Relaxed crystal structures

RbIO3 (Cmc21), relaxed in r2SCAN:
{"group": "Cmc2_1", "cell": {"a": 6.392, "b": 6.425, "c": 9.114}, "sites": [["Rb", "4a", 0, 0.0042, 0], ["I", "4a", 0, 0.4824, 0.2562], ["O", "4a", 0, 0.4849, 0.9541], ["O", "8b", 0.2172, 0.3017, 0.2388]]}

RbGeCl3 (Pna21), relaxed in r2SCAN:
{"group": "Pna2_1", "cell": {"a": 8.046, "b": 7.273, "c": 10.835}, "sites": [["Rb", "4a", 0.0878, 0.9673, 0.25], ["Ge", "4a", 0.0274, 0.4835, 0.0185], ["Cl", "4a", -0.0069, 0.4147, 0.2301], ["Cl", "4a", 0.2768, 0.6539, 0.0489], ["Cl", "4a", 0.1674, 0.2083, 0.9667]]}

LiGeBr3 (Pna21), relaxed in r2SCAN:
{"group": "Pna2_1", "cell": {"a": 12.253, "b": 7.313, "c": 7.198}, "sites": [["Li", "4a", 0.0087, 0.0986, 0], ["Ge", "4a", 0.1754, 0.5898, 0.0233], ["Br", "4a", 0.0501, 0.3818, 0.1968], ["Br", "4a", 0.1326, 0.8713, 0.2146], ["Br", "4a", 0.156, 0.0157, 0.7133]]}

WO2Cl2 (Pmn21), relaxed in r2SCAN:
{"group": "Pmn2_1", "cell": {"a": 14.53, "b": 3.86, "c": 3.86}, "sites": [["W", "2a", 0, 0.1777, 0], ["O", "2a", 0, 0.2173, 0.454], ["O", "2a", 0, 0.7237, 0.9606], ["Cl", "4b", 0.1556, 0.2511, 0.9265]]}

NbOCl3 (Pna21), relaxed in r2SCAN:
{"group": "Pna2_1", "cell": {"a": 6.747, "b": 19.33, "c": 3.849}, "sites": [["Nb", "4a", 0.6371, 0.3431, 0.06], ["O", "4a", 0.6549, 0.3323, 0.521], ["Cl", "4a", 0.4776, 0.2268, -0.0003], ["Cl", "4a", 0.8348, 0.4392, 1.0121], ["Cl", "4a", 0.3431, 0.3994, 1.0305]]}

LiNbO3 (Pna21), relaxed in r2SCAN:
{"group": "Pna2_1", "cell": {"a": 5.392, "b": 5.143, "c": 7.696}, "sites": [["Li", "4a", 0.0323, 1.0007, 0.28], ["Nb", "4a", -0.0035, 0.4937, 0.0017], ["O", "4a", 0.9614, 0.3773, 0.2269], ["O", "4a", 0.3299, 0.6791, 0.0289], ["O", "4a", 0.2195, 0.2003, 0.9105]]}

MoO2Cl2 (Pna21), relaxed in r2SCAN:
{"group": "Pna2_1", "cell": {"a": 28.553, "b": 3.925, "c": 3.925}, "sites": [["Mo", "4a", 0.125, 0.1556, 0.095], ["O", "4a", 0.125, 0.2032, 0.5305], ["O", "4a", 0.125, 0.7201, 0.0474], ["Cl", "4a", 0.0469, 0.2516, -0.0011], ["Cl", "4a", 0.2031, 0.2517, -0.0011]]}

NbOCl3 (Ama2), relaxed in r2SCAN:
{"group": "Ama2", "cell": {"a": 11.707, "b": 12.392, "c": 3.922}, "sites": [["Nb", "4b", 0.25, 0.0487, 0], ["O", "4b", 0.25, 0.0486, 0.4549], ["Cl", "4b", 0.25, 0.3649, 0.4454], ["Cl", "8c", 0.0815, 0.1402, 0.9452]]}

KGeBrCl2 (Pna21), relaxed in r2SCAN:
{"group": "Pna2_1", "cell": {"a": 12.376, "b": 4.497, "c": 10.878}, "sites": [["K", "4a", 0.2246, 0.9713, 0.25], ["Ge", "4a", -0.0178, 0.1514, 0.0143], ["Br", "4a", 0.9255, 0.0609, 0.2348], ["Cl", "4a", 0.1207, 0.4883, 0.0656], ["Cl", "4a", 0.8448, 0.502, 0.9641]]}

RbGeBrCl2 (Pna21), relaxed in r2SCAN:
{"group": "Pna2_1", "cell": {"a": 12.453, "b": 4.676, "c": 11.064}, "sites": [["Rb", "4a", 0.2305, 0.9628, 0.25], ["Ge", "4a", 0.9877, 0.1689, 0.0041], ["Br", "4a", 0.9398, 0.0734, 0.2222], ["Cl", "4a", 0.1269, 0.4902, 0.0478], ["Cl", "4a", 0.8522, 0.5119, 0.9645]]}

CsSnCl3 (Pna21), relaxed in r2SCAN:
{"group": "Pna2_1", "cell": {"a": 12.961, "b": 4.695, "c": 11.546}, "sites": [["Cs", "4a", 0.2452, 0.9824, 0.25], ["Sn", "4a", 0.9961, 0.1237, -0.004], ["Cl", "4a", 0.9494, 0.0499, 0.2065], ["Cl", "4a", 0.1334, 0.4961, 0.0487], ["Cl", "4a", 0.8548, 0.5028, 0.9629]]}

CsGeBrCl2 (Pna21), relaxed in r2SCAN:
{"group": "Pna2_1", "cell": {"a": 12.89, "b": 4.844, "c": 11.338}, "sites": [["Cs", "4a", 0.2329, 0.9541, 0.25], ["Ge", "4a", 0.9885, 0.1837, 0.9995], ["Br", "4a", 0.9484, 0.0864, 0.2124], ["Cl", "4a", 0.1268, 0.4837, 0.0375], ["Cl", "4a", 0.8598, 0.5223, 0.9689]]}
